Relaxed crystal structures

Na3ScF6 (Fm-3m), relaxed in r2SCAN:
{"group": "Fm-3m", "cell": {"a": 8.288}, "sites": [["Na", "8c", 0.25, 0.25, 0.25], ["Na", "4a", 0, 0, 0], ["Sc", "4b", 0.5, 0.5, 0.5], ["F", "24e", 0.2597, 0, 0]]}

NaBaF3 (Pm-3m), relaxed in r2SCAN:
{"group": "Pm-3m", "cell": {"a": 4.201}, "sites": [["Ba", "1b", 0.5, 0.5, 0.5], ["Na", "1a", 0, 0, 0], ["F", "3d", 0.5, 0, 0]]}
